Relaxed structures from a DFT study of these cases:
- a 2-atom Cu cluster on bare α-MoO3(010)
- a single Cu adatom on bare α-MoO3(010)
- a 3-atom Cu cluster on bare α-MoO3(010)
- a 4-atom Cu cluster on bare α-MoO3(010)
- a 5-atom Cu cluster on bare α-MoO3(010)
- a 6-atom Cu cluster on bare α-MoO3(010)

They can include metastable forms and reference structures, such as a clean host or a free molecule. Learned potentials proposed many of the starting structures, and made any amorphous part.

A slab (Cu2Mo18O54), relaxed in r2SCAN+rVV10 with the first 27 atoms held:
74
Lattice="11.0355 0 0 0 11.7096 0 0 0 24.7" pbc="T T F"
O 2.754 3.767 2
O 6.432 3.767 2
O 10.111 3.767 2
O 2.754 7.671 2
O 6.432 7.671 2
O 10.111 7.671 2
O 2.754 11.574 2
O 6.432 11.574 2
O 10.111 11.574 2
Mo 2.754 3.602 3.657
Mo 6.432 3.602 3.657
Mo 10.111 3.602 3.657
Mo 2.754 7.505 3.657
Mo 6.432 7.505 3.657
Mo 10.111 7.505 3.657
Mo 2.754 11.408 3.657
Mo 6.432 11.408 3.657
Mo 10.111 11.408 3.657
O 2.754 1.868 3.876
O 6.432 1.868 3.876
O 10.111 1.868 3.876
O 2.754 5.771 3.876
O 6.432 5.771 3.876
O 10.111 5.771 3.876
O 2.754 9.674 3.876
O 6.432 9.674 3.876
O 10.111 9.674 3.876
O 0.913 3.889 4.207
O 4.594 3.888 4.177
O 8.273 3.911 4.234
O 0.911 7.78 4.215
O 4.591 7.796 4.181
O 8.277 7.794 4.197
O 4.586 11.697 4.176
O 8.275 11.688 4.194
O 0.915 11.674 4.253
O 6.446 3.898 5.999
O 10.091 3.899 5.955
O 6.45 7.832 6.011
O 6.439 11.689 6.017
O 10.094 11.695 5.965
O 2.767 3.913 6.05
O 2.76 7.78 6.054
O 10.089 7.793 6.057
O 2.76 11.699 6.053
O 0.936 1.982 6.244
O 8.235 1.951 6.213
O 4.615 1.993 6.351
O 4.63 5.897 6.364
O 4.597 9.812 6.368
Mo 8.276 0.193 6.51
Mo 0.909 3.792 6.528
Mo 8.28 4.109 6.478
O 0.908 5.793 6.476
O 8.246 5.862 6.483
O 0.916 9.787 6.48
O 8.269 9.85 6.465
Mo 0.905 11.579 6.506
Mo 4.595 0.223 6.586
Mo 4.595 4.133 6.579
Mo 0.911 7.646 6.63
Mo 4.591 8.039 6.582
Mo 8.272 8.049 6.608
O 0.719 0.238 8.212
O 8.441 3.725 8.189
O 4.606 3.979 8.242
O 4.6 7.894 8.243
O 4.602 0.107 8.252
O 8.44 0.319 8.255
O 0.726 3.662 8.268
O 0.893 7.805 8.282
O 8.279 7.875 8.265
Cu 0.343 1.931 8.814
Cu 8.809 2.046 8.819

A slab (Cu2Mo18O54), relaxed in r2SCAN+rVV10 with the first 27 atoms held:
74
Lattice="11.0355 0 0 0 11.7096 0 0 0 24.7" pbc="T T F"
O 2.754 3.767 2
O 6.432 3.767 2
O 10.111 3.767 2
O 2.754 7.671 2
O 6.432 7.671 2
O 10.111 7.671 2
O 2.754 11.574 2
O 6.432 11.574 2
O 10.111 11.574 2
Mo 2.754 3.602 3.657
Mo 6.432 3.602 3.657
Mo 10.111 3.602 3.657
Mo 2.754 7.505 3.657
Mo 6.432 7.505 3.657
Mo 10.111 7.505 3.657
Mo 2.754 11.408 3.657
Mo 6.432 11.408 3.657
Mo 10.111 11.408 3.657
O 2.754 1.868 3.876
O 6.432 1.868 3.876
O 10.111 1.868 3.876
O 2.754 5.771 3.876
O 6.432 5.771 3.876
O 10.111 5.771 3.876
O 2.754 9.674 3.876
O 6.432 9.674 3.876
O 10.111 9.674 3.876
O 0.916 3.873 4.22
O 4.587 3.89 4.192
O 8.277 3.891 4.18
O 4.583 7.796 4.176
O 8.278 7.793 4.171
O 0.909 11.698 4.242
O 4.597 11.701 4.203
O 8.275 11.692 4.191
O 0.916 7.778 4.269
O 2.779 0.019 5.888
O 10.118 0.002 6.03
O 2.768 3.881 6.047
O 6.424 3.912 5.994
O 2.759 7.786 6.027
O 6.423 7.828 6.025
O 10.107 7.804 6.007
O 6.402 11.689 6.044
O 10.105 3.866 6.059
O 0.953 9.825 6.307
O 8.261 9.803 6.346
O 4.615 1.952 6.396
O 8.231 1.974 6.364
O 4.601 5.924 6.386
O 8.263 5.907 6.366
O 4.571 9.812 6.364
Mo 4.596 0.199 6.536
O 0.938 1.874 6.521
O 0.909 5.861 6.484
Mo 0.91 7.655 6.514
Mo 0.925 11.637 6.498
Mo 8.283 0.21 6.58
Mo 0.918 3.774 6.642
Mo 8.272 4.13 6.576
Mo 4.593 4.153 6.567
Mo 4.588 8.028 6.59
Mo 8.269 8.027 6.577
O 8.331 0.064 8.243
O 4.591 3.964 8.226
O 8.262 3.982 8.236
O 8.325 7.915 8.241
O 0.859 8.016 8.228
O 4.456 0.034 8.291
O 0.917 3.902 8.297
O 4.546 7.924 8.255
O 0.846 11.502 8.38
Cu 2.664 11.598 8.561
Cu 0.723 9.71 8.877

A slab (Cu2Mo18O54), relaxed in r2SCAN+rVV10 with the first 27 atoms held:
74
Lattice="11.0355 0 0 0 11.7096 0 0 0 24.7" pbc="T T F"
O 2.754 3.767 2
O 6.432 3.767 2
O 10.111 3.767 2
O 2.754 7.671 2
O 6.432 7.671 2
O 10.111 7.671 2
O 2.754 11.574 2
O 6.432 11.574 2
O 10.111 11.574 2
Mo 2.754 3.602 3.657
Mo 6.432 3.602 3.657
Mo 10.111 3.602 3.657
Mo 2.754 7.505 3.657
Mo 6.432 7.505 3.657
Mo 10.111 7.505 3.657
Mo 2.754 11.408 3.657
Mo 6.432 11.408 3.657
Mo 10.111 11.408 3.657
O 2.754 1.868 3.876
O 6.432 1.868 3.876
O 10.111 1.868 3.876
O 2.754 5.771 3.876
O 6.432 5.771 3.876
O 10.111 5.771 3.876
O 2.754 9.674 3.876
O 6.432 9.674 3.876
O 10.111 9.674 3.876
O 0.907 3.886 4.188
O 4.598 3.886 4.174
O 0.91 7.797 4.184
O 4.598 7.791 4.189
O 8.272 7.794 4.207
O 0.921 11.705 4.204
O 4.594 11.693 4.19
O 8.265 11.691 4.237
O 8.274 3.9 4.255
O 10.12 11.694 5.884
O 6.456 0 6.02
O 2.736 3.912 6.03
O 6.453 3.911 5.986
O 10.104 3.922 5.99
O 2.742 7.837 6.021
O 6.454 7.873 6.048
O 10.104 7.85 6.032
O 2.718 0.028 6.071
O 8.318 1.937 6.301
O 4.596 1.99 6.35
O 0.879 1.975 6.38
O 0.903 5.917 6.386
O 4.597 5.875 6.379
O 0.903 9.838 6.384
O 4.578 9.821 6.388
Mo 0.91 0.209 6.539
Mo 8.277 0.153 6.487
Mo 8.268 4.119 6.494
O 8.28 5.884 6.487
O 8.309 9.875 6.526
Mo 4.603 0.182 6.597
Mo 0.915 4.15 6.568
Mo 4.595 4.08 6.584
Mo 0.916 8.047 6.587
Mo 4.595 8.009 6.592
Mo 8.277 8.023 6.632
O 8.21 3.772 8.217
O 0.871 3.97 8.229
O 4.654 3.954 8.246
O 0.758 0.079 8.295
O 4.661 0.118 8.261
O 0.906 7.931 8.251
O 4.599 7.895 8.252
O 8.269 7.891 8.29
O 8.189 0.299 8.374
Cu 10.003 0.194 8.576
Cu 8.069 2.09 8.882

A slab (Cu2Mo18O54), relaxed in PBEsol with the first 27 atoms held:
74
Lattice="11.0355 0 0 0 11.7096 0 0 0 24.7" pbc="T T F"
O 2.754 3.767 2
O 6.432 3.767 2
O 10.111 3.767 2
O 2.754 7.671 2
O 6.432 7.671 2
O 10.111 7.671 2
O 2.754 11.574 2
O 6.432 11.574 2
O 10.111 11.574 2
Mo 2.754 3.602 3.657
Mo 6.432 3.602 3.657
Mo 10.111 3.602 3.657
Mo 2.754 7.505 3.657
Mo 6.432 7.505 3.657
Mo 10.111 7.505 3.657
Mo 2.754 11.408 3.657
Mo 6.432 11.408 3.657
Mo 10.111 11.408 3.657
O 2.754 1.868 3.876
O 6.432 1.868 3.876
O 10.111 1.868 3.876
O 2.754 5.771 3.876
O 6.432 5.771 3.876
O 10.111 5.771 3.876
O 2.754 9.674 3.876
O 6.432 9.674 3.876
O 10.111 9.674 3.876
O 0.912 3.889 4.2
O 4.594 3.884 4.168
O 8.272 3.908 4.235
O 0.911 7.78 4.206
O 4.591 7.792 4.175
O 8.277 7.79 4.194
O 4.587 11.693 4.167
O 8.276 11.685 4.192
O 0.915 11.673 4.251
O 10.096 3.903 5.946
O 2.764 3.917 6.045
O 6.44 3.9 5.996
O 2.753 7.783 6.05
O 6.45 7.833 6.01
O 2.759 11.7 6.045
O 6.437 11.688 6.012
O 10.097 11.698 5.955
O 10.094 7.796 6.057
O 8.235 1.948 6.209
O 0.939 1.982 6.232
O 4.61 1.99 6.359
O 4.625 5.896 6.37
O 4.593 9.807 6.373
Mo 8.276 0.173 6.499
Mo 0.908 3.794 6.513
Mo 8.279 4.085 6.466
O 0.908 5.793 6.485
O 8.249 5.851 6.492
O 0.915 9.79 6.488
O 8.272 9.848 6.476
Mo 0.905 11.586 6.489
Mo 4.596 0.207 6.578
Mo 4.595 4.117 6.573
Mo 0.912 7.651 6.622
Mo 4.592 8.021 6.577
Mo 8.272 8.028 6.605
O 4.605 0.095 8.248
O 0.715 0.256 8.2
O 8.444 0.32 8.249
O 8.448 3.699 8.183
O 4.605 3.974 8.241
O 4.599 7.886 8.243
O 0.718 3.652 8.258
O 0.897 7.812 8.28
O 8.278 7.865 8.266
Cu 0.341 1.935 8.797
Cu 8.805 2.031 8.799

A slab (Cu2Mo18O54), relaxed in rev-vdW-DF2 with the first 27 atoms held:
74
Lattice="11.0355 0 0 0 11.7096 0 0 0 24.7" pbc="T T F"
O 2.754 3.767 2
O 6.432 3.767 2
O 10.111 3.767 2
O 2.754 7.671 2
O 6.432 7.671 2
O 10.111 7.671 2
O 2.754 11.574 2
O 6.432 11.574 2
O 10.111 11.574 2
Mo 2.754 3.602 3.657
Mo 6.432 3.602 3.657
Mo 10.111 3.602 3.657
Mo 2.754 7.505 3.657
Mo 6.432 7.505 3.657
Mo 10.111 7.505 3.657
Mo 2.754 11.408 3.657
Mo 6.432 11.408 3.657
Mo 10.111 11.408 3.657
O 2.754 1.868 3.876
O 6.432 1.868 3.876
O 10.111 1.868 3.876
O 2.754 5.771 3.876
O 6.432 5.771 3.876
O 10.111 5.771 3.876
O 2.754 9.674 3.876
O 6.432 9.674 3.876
O 10.111 9.674 3.876
O 0.913 3.889 4.223
O 4.593 3.888 4.186
O 0.911 7.781 4.225
O 4.59 7.796 4.195
O 8.277 7.794 4.207
O 4.587 11.697 4.185
O 8.275 11.688 4.212
O 8.273 3.91 4.251
O 0.916 11.673 4.269
O 6.441 3.89 6.032
O 10.098 3.892 5.984
O 10.098 11.685 5.99
O 2.763 3.901 6.088
O 2.752 7.774 6.095
O 6.45 7.821 6.056
O 10.095 7.783 6.101
O 2.759 11.691 6.085
O 6.437 11.684 6.052
O 8.246 1.947 6.26
O 0.929 1.963 6.277
O 4.61 1.984 6.402
O 4.623 5.887 6.413
O 4.594 9.8 6.418
Mo 8.278 4.07 6.521
O 0.906 5.786 6.526
O 8.251 5.849 6.53
O 0.913 9.773 6.523
O 8.271 9.835 6.521
Mo 0.905 11.58 6.541
Mo 4.597 0.191 6.641
Mo 8.275 0.162 6.553
Mo 0.909 3.78 6.564
Mo 4.597 4.1 6.635
Mo 4.593 8.004 6.64
Mo 0.911 7.646 6.683
Mo 8.27 8.009 6.67
O 4.605 0.091 8.32
O 0.731 0.233 8.264
O 8.431 0.305 8.31
O 0.735 3.641 8.318
O 8.428 3.707 8.252
O 4.613 3.966 8.312
O 4.603 7.879 8.314
O 8.274 7.858 8.341
O 0.898 7.798 8.351
Cu 0.387 1.918 8.939
Cu 8.755 2.028 8.936

A slab (Cu3Mo18O54, net moment 1 μB), relaxed in r2SCAN+rVV10 with the first 27 atoms held:
75
Lattice="11.0355 0 0 0 11.7096 0 0 0 24.7" pbc="T T F"
O 2.754 3.767 2
O 6.432 3.767 2
O 10.111 3.767 2
O 2.754 7.671 2
O 6.432 7.671 2
O 10.111 7.671 2
O 2.754 11.574 2
O 6.432 11.574 2
O 10.111 11.574 2
Mo 2.754 3.602 3.657
Mo 6.432 3.602 3.657
Mo 10.111 3.602 3.657
Mo 2.754 7.505 3.657
Mo 6.432 7.505 3.657
Mo 10.111 7.505 3.657
Mo 2.754 11.408 3.657
Mo 6.432 11.408 3.657
Mo 10.111 11.408 3.657
O 2.754 1.868 3.876
O 6.432 1.868 3.876
O 10.111 1.868 3.876
O 2.754 5.771 3.876
O 6.432 5.771 3.876
O 10.111 5.771 3.876
O 2.754 9.674 3.876
O 6.432 9.674 3.876
O 10.111 9.674 3.876
O 0.92 3.904 4.205
O 4.595 3.886 4.204
O 8.264 3.904 4.211
O 0.912 7.796 4.185
O 4.597 7.785 4.19
O 8.27 7.807 4.231
O 0.914 11.706 4.183
O 4.594 11.697 4.192
O 8.271 11.705 4.189
O 10.112 3.896 5.916
O 2.74 0.013 6.026
O 6.45 0.013 6.023
O 10.106 0.011 6.005
O 2.726 7.815 6.037
O 6.456 7.806 6.035
O 10.112 7.817 5.974
O 2.725 3.917 6.076
O 6.463 3.921 6.087
O 0.904 2.025 6.344
O 4.596 1.994 6.396
O 8.286 2.039 6.356
O 0.886 5.917 6.365
O 4.593 5.891 6.384
O 8.303 5.922 6.354
O 0.898 9.836 6.354
O 4.596 9.778 6.375
O 8.285 9.828 6.363
Mo 0.893 4.167 6.513
Mo 8.293 4.174 6.509
Mo 8.269 8.09 6.498
Mo 4.592 0.2 6.592
Mo 0.913 0.275 6.567
Mo 8.271 0.29 6.562
Mo 4.59 4.097 6.626
Mo 4.583 7.993 6.604
Mo 0.907 8.091 6.554
O 0.906 0.133 8.231
O 8.279 0.125 8.225
O 0.61 3.996 8.207
O 8.61 4.024 8.205
O 0.834 7.923 8.224
O 8.376 7.89 8.222
O 4.593 0.065 8.252
O 4.585 3.999 8.289
O 4.589 7.885 8.267
Cu 10.119 4.714 9.177
Cu 9.329 6.909 9.422
Cu 10.851 6.073 10.87

A slab (Cu3Mo18O54, net moment 1 μB), relaxed in r2SCAN+rVV10 with the first 27 atoms held:
75
Lattice="11.0355 0 0 0 11.7096 0 0 0 24.7" pbc="T T F"
O 2.754 3.767 2
O 6.432 3.767 2
O 10.111 3.767 2
O 2.754 7.671 2
O 6.432 7.671 2
O 10.111 7.671 2
O 2.754 11.574 2
O 6.432 11.574 2
O 10.111 11.574 2
Mo 2.754 3.602 3.657
Mo 6.432 3.602 3.657
Mo 10.111 3.602 3.657
Mo 2.754 7.505 3.657
Mo 6.432 7.505 3.657
Mo 10.111 7.505 3.657
Mo 2.754 11.408 3.657
Mo 6.432 11.408 3.657
Mo 10.111 11.408 3.657
O 2.754 1.868 3.876
O 6.432 1.868 3.876
O 10.111 1.868 3.876
O 2.754 5.771 3.876
O 6.432 5.771 3.876
O 10.111 5.771 3.876
O 2.754 9.674 3.876
O 6.432 9.674 3.876
O 10.111 9.674 3.876
O 0.919 3.894 4.174
O 4.589 3.895 4.174
O 0.908 7.79 4.189
O 4.599 7.79 4.189
O 8.272 7.775 4.22
O 0.904 11.698 4.174
O 4.604 11.699 4.174
O 8.272 3.909 4.256
O 8.272 11.684 4.278
O 6.334 3.913 5.921
O 10.209 3.912 5.922
O 2.754 0.015 6.027
O 2.754 3.857 6.043
O 2.754 7.823 5.99
O 6.429 11.697 6.026
O 10.114 11.696 6.028
O 6.414 7.764 6.055
O 10.128 7.766 6.058
O 8.271 2.049 6.332
Mo 8.271 3.854 6.347
O 0.919 1.996 6.4
O 4.589 1.997 6.397
O 0.973 5.855 6.42
O 4.534 5.858 6.417
O 0.917 9.821 6.371
O 4.591 9.821 6.37
O 8.272 5.765 6.483
O 8.272 9.734 6.48
Mo 8.272 11.526 6.521
Mo 0.915 0.209 6.598
Mo 4.592 0.214 6.596
Mo 0.924 4.102 6.591
Mo 4.584 4.107 6.589
Mo 8.271 7.686 6.644
Mo 0.914 8.047 6.573
Mo 4.593 8.05 6.572
O 8.273 0.168 8.231
O 0.915 7.884 8.235
O 4.591 7.885 8.233
O 0.871 0.081 8.261
O 4.634 0.084 8.26
O 0.855 3.95 8.345
O 4.662 3.953 8.341
O 8.271 7.775 8.302
O 8.275 3.769 8.5
Cu 6.444 3.846 8.692
Cu 10.107 3.843 8.693
Cu 8.275 1.914 8.751

A slab (Cu3Mo18O54, net moment 1 μB), relaxed in r2SCAN+rVV10 with the first 27 atoms held:
75
Lattice="11.0355 0 0 0 11.7096 0 0 0 24.7" pbc="T T F"
O 2.754 3.767 2
O 6.432 3.767 2
O 10.111 3.767 2
O 2.754 7.671 2
O 6.432 7.671 2
O 10.111 7.671 2
O 2.754 11.574 2
O 6.432 11.574 2
O 10.111 11.574 2
Mo 2.754 3.602 3.657
Mo 6.432 3.602 3.657
Mo 10.111 3.602 3.657
Mo 2.754 7.505 3.657
Mo 6.432 7.505 3.657
Mo 10.111 7.505 3.657
Mo 2.754 11.408 3.657
Mo 6.432 11.408 3.657
Mo 10.111 11.408 3.657
O 2.754 1.868 3.876
O 6.432 1.868 3.876
O 10.111 1.868 3.876
O 2.754 5.771 3.876
O 6.432 5.771 3.876
O 10.111 5.771 3.876
O 2.754 9.674 3.876
O 6.432 9.674 3.876
O 10.111 9.674 3.876
O 0.919 3.896 4.212
O 4.593 3.897 4.19
O 8.267 3.899 4.207
O 0.919 7.797 4.217
O 4.593 7.795 4.187
O 8.267 7.8 4.214
O 0.913 11.698 4.194
O 4.593 11.704 4.182
O 8.273 11.7 4.191
O 10.105 3.916 5.93
O 10.105 7.835 5.925
O 2.762 0.011 6.02
O 6.428 0.009 6.016
O 10.106 0.015 6.016
O 2.76 3.912 6.066
O 6.432 3.908 6.059
O 2.762 7.801 6.063
O 6.431 7.801 6.058
O 0.928 2.011 6.376
O 4.597 2.026 6.364
O 8.254 2.021 6.367
O 0.922 5.899 6.354
O 4.599 5.925 6.375
O 8.259 5.909 6.353
O 0.939 9.796 6.376
O 4.598 9.824 6.354
O 8.243 9.81 6.375
Mo 0.894 4.124 6.524
Mo 8.295 4.146 6.518
Mo 0.896 8.033 6.515
Mo 8.293 8.057 6.511
Mo 0.915 0.238 6.577
Mo 4.594 0.277 6.571
Mo 8.273 0.26 6.571
Mo 4.595 4.177 6.6
Mo 4.595 8.08 6.596
O 0.882 0.087 8.238
O 4.594 0.118 8.233
O 8.3 0.107 8.233
O 0.571 4.008 8.214
O 8.607 4.015 8.209
O 0.552 7.848 8.196
O 8.628 7.861 8.193
O 4.596 4.034 8.264
O 4.596 7.948 8.261
Cu 10.11 4.704 9.218
Cu 10.108 7.101 9.173
Cu 10.054 5.934 11.141

A slab (Cu3Mo18O54, net moment 1 μB), relaxed in r2SCAN+rVV10 with the first 27 atoms held:
75
Lattice="11.0355 0 0 0 11.7096 0 0 0 24.7" pbc="T T F"
O 2.754 3.767 2
O 6.432 3.767 2
O 10.111 3.767 2
O 2.754 7.671 2
O 6.432 7.671 2
O 10.111 7.671 2
O 2.754 11.574 2
O 6.432 11.574 2
O 10.111 11.574 2
Mo 2.754 3.602 3.657
Mo 6.432 3.602 3.657
Mo 10.111 3.602 3.657
Mo 2.754 7.505 3.657
Mo 6.432 7.505 3.657
Mo 10.111 7.505 3.657
Mo 2.754 11.408 3.657
Mo 6.432 11.408 3.657
Mo 10.111 11.408 3.657
O 2.754 1.868 3.876
O 6.432 1.868 3.876
O 10.111 1.868 3.876
O 2.754 5.771 3.876
O 6.432 5.771 3.876
O 10.111 5.771 3.876
O 2.754 9.674 3.876
O 6.432 9.674 3.876
O 10.111 9.674 3.876
O 0.916 3.88 4.194
O 4.592 3.88 4.195
O 8.271 3.891 4.188
O 0.917 7.83 4.21
O 4.59 7.829 4.211
O 8.271 7.793 4.171
O 0.918 11.695 4.213
O 4.59 11.695 4.213
O 8.271 11.695 4.199
O 6.405 0.012 6.048
O 10.138 0.012 6.047
O 2.753 3.905 6.019
O 6.423 3.905 6.025
O 10.12 3.904 6.024
O 2.753 7.8 5.97
O 6.43 7.816 5.992
O 10.114 7.816 5.992
O 2.753 0.007 6.057
O 0.915 5.911 6.141
O 4.589 5.909 6.143
O 8.271 1.993 6.38
O 8.272 5.903 6.356
O 8.272 9.8 6.364
O 0.927 2.049 6.483
O 4.577 2.048 6.483
Mo 0.908 4.19 6.522
Mo 4.598 4.186 6.524
Mo 0.91 8.013 6.5
Mo 4.596 8.009 6.501
O 0.926 9.766 6.518
O 4.578 9.764 6.518
Mo 8.271 0.22 6.594
Mo 0.915 0.281 6.623
Mo 4.591 0.278 6.624
Mo 8.271 4.126 6.586
Mo 8.271 8.025 6.575
O 0.912 4.375 8.236
O 4.594 4.372 8.238
O 0.925 7.559 8.175
O 4.582 7.559 8.177
O 8.269 7.887 8.238
O 0.904 0.099 8.28
O 4.601 0.097 8.281
O 8.27 0.086 8.255
O 8.269 4.015 8.25
Cu 1.545 6.026 9.123
Cu 3.962 6.024 9.123
Cu 2.753 5.7 11.039

A slab (Cu3Mo18O54, net moment 1 μB), relaxed in PBEsol with the first 27 atoms held:
75
Lattice="11.0355 0 0 0 11.7096 0 0 0 24.7" pbc="T T F"
O 2.754 3.767 2
O 6.432 3.767 2
O 10.111 3.767 2
O 2.754 7.671 2
O 6.432 7.671 2
O 10.111 7.671 2
O 2.754 11.574 2
O 6.432 11.574 2
O 10.111 11.574 2
Mo 2.754 3.602 3.657
Mo 6.432 3.602 3.657
Mo 10.111 3.602 3.657
Mo 2.754 7.505 3.657
Mo 6.432 7.505 3.657
Mo 10.111 7.505 3.657
Mo 2.754 11.408 3.657
Mo 6.432 11.408 3.657
Mo 10.111 11.408 3.657
O 2.754 1.868 3.876
O 6.432 1.868 3.876
O 10.111 1.868 3.876
O 2.754 5.771 3.876
O 6.432 5.771 3.876
O 10.111 5.771 3.876
O 2.754 9.674 3.876
O 6.432 9.674 3.876
O 10.111 9.674 3.876
O 0.92 3.886 4.174
O 4.588 3.886 4.175
O 0.908 7.782 4.188
O 4.6 7.782 4.188
O 8.272 7.77 4.218
O 0.903 11.69 4.17
O 4.604 11.69 4.171
O 8.271 3.915 4.258
O 8.271 11.68 4.282
O 6.353 3.914 5.895
O 10.19 3.914 5.895
O 2.754 0.023 6.023
O 2.754 7.815 5.993
O 6.433 11.688 6.025
O 10.111 11.688 6.025
O 2.754 3.862 6.062
O 6.425 7.763 6.059
O 10.118 7.763 6.059
O 8.271 2.044 6.323
Mo 8.271 3.845 6.338
O 0.904 1.991 6.408
O 4.604 1.991 6.408
O 0.953 5.841 6.431
O 4.555 5.841 6.431
O 0.917 9.806 6.378
O 4.591 9.806 6.377
O 8.271 5.763 6.503
O 8.272 9.727 6.483
Mo 8.271 11.518 6.501
Mo 0.917 0.184 6.589
Mo 4.59 0.184 6.589
Mo 0.916 4.072 6.587
Mo 4.591 4.072 6.588
Mo 8.271 7.673 6.632
Mo 0.916 8.018 6.569
Mo 4.591 8.018 6.569
O 8.272 0.177 8.217
O 0.923 7.864 8.235
O 4.585 7.864 8.235
O 0.887 0.06 8.256
O 4.62 0.059 8.256
O 8.271 7.782 8.294
O 0.848 3.928 8.351
O 4.661 3.928 8.351
O 8.272 3.752 8.496
Cu 6.445 3.813 8.611
Cu 10.1 3.813 8.611
Cu 8.272 1.903 8.742

A slab (Cu3Mo18O54, net moment 1 μB), relaxed in rev-vdW-DF2 with the first 27 atoms held:
75
Lattice="11.0355 0 0 0 11.7096 0 0 0 24.7" pbc="T T F"
O 2.754 3.767 2
O 6.432 3.767 2
O 10.111 3.767 2
O 2.754 7.671 2
O 6.432 7.671 2
O 10.111 7.671 2
O 2.754 11.574 2
O 6.432 11.574 2
O 10.111 11.574 2
Mo 2.754 3.602 3.657
Mo 6.432 3.602 3.657
Mo 10.111 3.602 3.657
Mo 2.754 7.505 3.657
Mo 6.432 7.505 3.657
Mo 10.111 7.505 3.657
Mo 2.754 11.408 3.657
Mo 6.432 11.408 3.657
Mo 10.111 11.408 3.657
O 2.754 1.868 3.876
O 6.432 1.868 3.876
O 10.111 1.868 3.876
O 2.754 5.771 3.876
O 6.432 5.771 3.876
O 10.111 5.771 3.876
O 2.754 9.674 3.876
O 6.432 9.674 3.876
O 10.111 9.674 3.876
O 0.917 3.893 4.182
O 4.59 3.893 4.182
O 0.908 7.789 4.204
O 4.6 7.79 4.204
O 8.272 7.774 4.233
O 0.904 11.698 4.187
O 4.604 11.698 4.187
O 8.271 3.909 4.286
O 8.271 11.683 4.296
O 6.344 3.9 5.943
O 10.199 3.9 5.944
O 2.754 7.813 6.034
O 2.754 0.012 6.069
O 2.754 3.855 6.08
O 6.425 7.755 6.103
O 10.118 7.755 6.104
O 6.432 11.691 6.062
O 10.111 11.691 6.062
O 8.271 2.022 6.37
Mo 8.272 3.833 6.38
O 0.914 9.807 6.419
O 4.594 9.807 6.418
O 0.911 1.99 6.461
O 4.597 1.99 6.46
O 0.958 5.849 6.464
O 4.55 5.85 6.463
O 8.271 5.755 6.542
O 8.271 9.723 6.518
Mo 0.923 4.072 6.644
Mo 4.585 4.074 6.642
Mo 0.917 8.012 6.63
Mo 4.591 8.013 6.63
Mo 8.271 11.526 6.557
Mo 0.917 0.178 6.653
Mo 4.59 0.179 6.652
Mo 8.271 7.673 6.695
O 0.879 0.061 8.33
O 4.628 0.062 8.329
O 8.271 0.154 8.285
O 0.924 7.871 8.306
O 4.584 7.871 8.306
O 0.869 3.954 8.414
O 4.642 3.955 8.413
O 8.271 7.77 8.367
O 8.274 3.74 8.54
Cu 6.436 3.87 8.767
Cu 10.111 3.87 8.767
Cu 8.273 1.884 8.879

A slab (Cu3Mo18O54, net moment 1 μB), relaxed in PBEsol with the first 27 atoms held:
75
Lattice="11.0355 0 0 0 11.7096 0 0 0 24.7" pbc="T T F"
O 2.754 3.767 2
O 6.432 3.767 2
O 10.111 3.767 2
O 2.754 7.671 2
O 6.432 7.671 2
O 10.111 7.671 2
O 2.754 11.574 2
O 6.432 11.574 2
O 10.111 11.574 2
Mo 2.754 3.602 3.657
Mo 6.432 3.602 3.657
Mo 10.111 3.602 3.657
Mo 2.754 7.505 3.657
Mo 6.432 7.505 3.657
Mo 10.111 7.505 3.657
Mo 2.754 11.408 3.657
Mo 6.432 11.408 3.657
Mo 10.111 11.408 3.657
O 2.754 1.868 3.876
O 6.432 1.868 3.876
O 10.111 1.868 3.876
O 2.754 5.771 3.876
O 6.432 5.771 3.876
O 10.111 5.771 3.876
O 2.754 9.674 3.876
O 6.432 9.674 3.876
O 10.111 9.674 3.876
O 0.919 3.893 4.207
O 4.593 3.892 4.185
O 8.267 3.894 4.204
O 0.919 7.796 4.215
O 4.593 7.789 4.18
O 8.268 7.798 4.212
O 0.913 11.695 4.188
O 4.593 11.699 4.177
O 8.274 11.697 4.187
O 10.107 3.91 5.92
O 10.107 7.833 5.91
O 2.761 0.008 6.014
O 6.431 0.007 6.012
O 10.108 0.015 6.013
O 2.758 3.907 6.065
O 6.433 3.903 6.059
O 2.76 7.798 6.061
O 6.43 7.796 6.054
O 0.924 5.894 6.341
O 8.26 5.901 6.338
O 0.929 2.01 6.38
O 4.598 2.016 6.373
O 8.257 2.016 6.382
O 4.598 5.915 6.386
O 0.94 9.791 6.385
O 4.598 9.814 6.363
O 8.245 9.799 6.379
Mo 0.892 4.116 6.509
Mo 8.293 4.131 6.505
Mo 0.892 8.021 6.499
Mo 8.291 8.037 6.494
Mo 0.915 0.23 6.567
Mo 8.272 0.242 6.564
Mo 4.594 0.254 6.566
Mo 4.593 4.154 6.596
Mo 4.593 8.058 6.592
O 0.891 0.083 8.233
O 4.593 0.099 8.232
O 8.298 0.08 8.23
O 0.555 4.013 8.204
O 8.622 4.02 8.202
O 0.53 7.821 8.18
O 8.644 7.831 8.177
O 4.594 4.012 8.264
O 4.594 7.929 8.262
Cu 10.11 4.689 9.208
Cu 10.104 7.094 9.166
Cu 10.063 5.921 11.132
